Relaxed structures from a DFT study of SiH2(NEt2)2 adsorbed on TiN(111), with a full layer of O in the places of the next N

They can include metastable forms and reference structures, such as a clean host or a free molecule. Learned potentials proposed many of the starting structures, and made any amorphous part.

A slab (C8H22N59O38SiTi76), relaxed in vdW-DF2 with the first 76 atoms held:
204
Lattice="13.3432 0 0 -6.6716 11.5556 0 0 0 33.8184" pbc="T T F"
O 1.756 0.203 5.124
O 7.023 0.811 5.124
O 12.289 1.419 5.124
O 4.214 2.027 5.124
O 9.48 2.636 5.124
O 1.405 3.243 5.124
O 6.671 3.852 5.124
O -1.405 4.46 5.124
O 3.862 5.069 5.124
O 9.13 5.676 5.124
O 1.054 6.285 5.124
O 6.321 6.893 5.124
O -1.756 7.5 5.124
O 3.511 8.109 5.124
O -4.564 8.717 5.124
O 0.702 9.326 5.124
O 5.97 9.933 5.124
O -2.107 10.542 5.124
O 3.16 11.15 5.124
Ti 3.511 0.406 6.098
Ti 8.778 1.014 6.098
Ti 0.702 1.622 6.098
Ti 5.97 2.23 6.098
Ti 11.236 2.838 6.098
Ti 3.16 3.446 6.098
Ti 8.427 4.055 6.098
Ti 0.351 4.663 6.098
Ti 5.618 5.271 6.098
Ti -2.457 5.879 6.098
Ti 2.809 6.487 6.098
Ti 8.076 7.096 6.098
Ti 0 7.703 6.098
Ti 5.267 8.312 6.098
Ti -2.809 8.92 6.098
Ti 2.458 9.529 6.098
Ti -5.618 10.136 6.098
Ti -0.352 10.745 6.098
Ti 4.916 11.353 6.098
N 0 0 7.348
N 5.268 0.609 7.348
N 10.534 1.216 7.348
N 2.458 1.824 7.348
N 7.725 2.433 7.348
N -0.352 3.041 7.348
N 4.916 3.649 7.348
N 10.183 4.257 7.348
N 2.107 4.866 7.348
N 7.373 5.473 7.348
N -0.702 6.082 7.348
N 4.564 6.69 7.348
N -3.511 7.299 7.348
N 1.756 7.906 7.348
N 7.023 8.515 7.348
N -1.054 9.123 7.348
N 4.214 9.73 7.348
N -3.862 10.339 7.348
N 1.405 10.947 7.348
Ti 1.756 0.203 8.597
Ti 7.023 0.811 8.597
Ti 12.289 1.419 8.597
Ti 4.214 2.027 8.597
Ti 9.48 2.636 8.597
Ti 1.405 3.243 8.597
Ti 6.671 3.852 8.597
Ti -1.405 4.46 8.597
Ti 3.862 5.069 8.597
Ti 9.13 5.676 8.597
Ti 1.054 6.285 8.597
Ti 6.321 6.893 8.597
Ti -1.756 7.5 8.597
Ti 3.511 8.109 8.597
Ti -4.564 8.717 8.597
Ti 0.702 9.326 8.597
Ti 5.97 9.933 8.597
Ti -2.107 10.542 8.597
Ti 3.16 11.15 8.597
N 3.51 0.408 9.847
N 8.776 1.018 9.84
N 0.7 1.619 9.848
N 5.968 2.229 9.846
N 11.235 2.835 9.847
N 3.161 3.448 9.849
N 5.615 5.274 9.849
N -2.46 5.877 9.849
N 2.806 6.483 9.841
N 8.075 7.098 9.847
N 0.002 7.702 9.846
N 5.268 8.312 9.848
N 2.458 9.525 9.845
N -5.614 10.135 9.843
N -0.351 10.745 9.845
N 4.915 11.355 9.845
N 8.424 4.061 9.852
N 0.347 4.659 9.853
N -2.804 8.919 9.852
Ti 5.266 0.604 11.092
Ti 10.52 1.205 11.096
Ti 2.451 1.831 11.088
Ti 7.718 2.437 11.082
Ti -0.357 3.035 11.101
Ti 4.923 3.649 11.085
Ti 10.189 4.252 11.092
Ti 2.105 4.862 11.087
Ti 7.366 5.485 11.099
Ti -0.71 6.09 11.085
Ti 4.546 6.702 11.089
Ti -3.517 7.295 11.087
Ti 1.767 7.899 11.092
Ti 7.02 8.524 11.094
Ti -1.042 9.123 11.101
Ti 4.214 9.736 11.079
Ti -3.856 10.344 11.081
Ti 1.417 10.953 11.077
Ti 6.668 11.537 11.089
N 7.02 0.809 12.345
N 12.288 1.424 12.349
N 6.328 6.886 12.348
N 0.692 9.322 12.337
N 3.167 11.143 12.347
N 1.755 0.201 12.35
N 4.213 2.027 12.351
N 9.486 2.639 12.353
N 1.407 3.24 12.357
N 6.669 3.849 12.357
N -1.408 4.458 12.36
N 3.863 5.07 12.355
N 9.128 5.681 12.36
N 1.053 6.288 12.357
N -1.754 7.497 12.358
N 3.516 8.106 12.351
N -4.567 8.711 12.355
N 5.961 9.932 12.354
N -2.111 10.542 12.355
Ti 5.315 8.257 13.535
Ti 2.4 9.516 13.493
Ti 3.517 0.39 13.633
Ti 8.776 1.022 13.578
Ti 0.719 1.62 13.639
Ti 5.974 2.237 13.639
Ti 3.153 3.441 13.628
Ti 8.422 4.042 13.616
Ti 0.353 4.649 13.609
Ti 5.611 5.259 13.642
Ti -2.451 5.869 13.626
Ti -2.799 8.922 13.613
Ti -5.613 10.131 13.618
Ti -0.365 10.752 13.625
Ti 4.946 11.412 13.554
Ti 11.227 2.839 13.674
Ti 2.809 6.481 13.656
Ti 8.096 7.09 13.689
Ti -0.004 7.681 13.663
O 5.27 0.61 14.579
O 10.525 1.204 14.594
O 2.457 1.82 14.578
O 7.721 2.423 14.579
O -0.36 3.024 14.58
O 4.915 3.645 14.576
O 10.181 4.251 14.582
O 2.111 4.872 14.575
O 7.368 5.484 14.577
O -0.701 6.086 14.582
O 4.559 6.693 14.575
O -3.515 7.297 14.582
O 1.76 7.915 14.587
O 7.026 8.512 14.58
O -1.033 9.123 14.58
O -3.869 10.339 14.575
O 1.4 10.947 14.582
O 6.671 11.552 14.56
O 4.199 9.744 14.86
H 2.088 10.651 16.112
Si 4.148 9.46 16.509
H -5.356 10.807 16.707
H 12.319 0.334 16.82
H 3.804 8.067 16.78
H 7.602 1.117 16.945
N 2.553 10.405 17.015
H 10.105 0.761 17.067
H 1.444 8.606 17.057
H 1.215 0.836 17.47
N 5.477 9.896 17.478
C -5.755 11.345 17.566
C 6.051 11.274 17.623
C 9.429 0.201 17.712
C 1.527 9.484 17.698
H 0.569 10.001 17.663
C 8.126 0.989 17.894
H 5.748 7.855 17.939
H 7.226 8.784 17.925
C 6.179 8.814 18.235
H 8.378 1.984 18.265
H -5.294 10.947 18.472
H 12.382 0.155 18.571
H 7.452 0.523 18.614
H 9.93 0.013 18.661
C 1.899 9.094 19.129
H 2.85 8.561 19.171
H 1.127 8.429 19.52
C 6.078 8.971 19.764
H 1.96 9.96 19.791
H 5.036 8.948 20.093
H 6.52 9.909 20.104
H 6.61 8.153 20.256
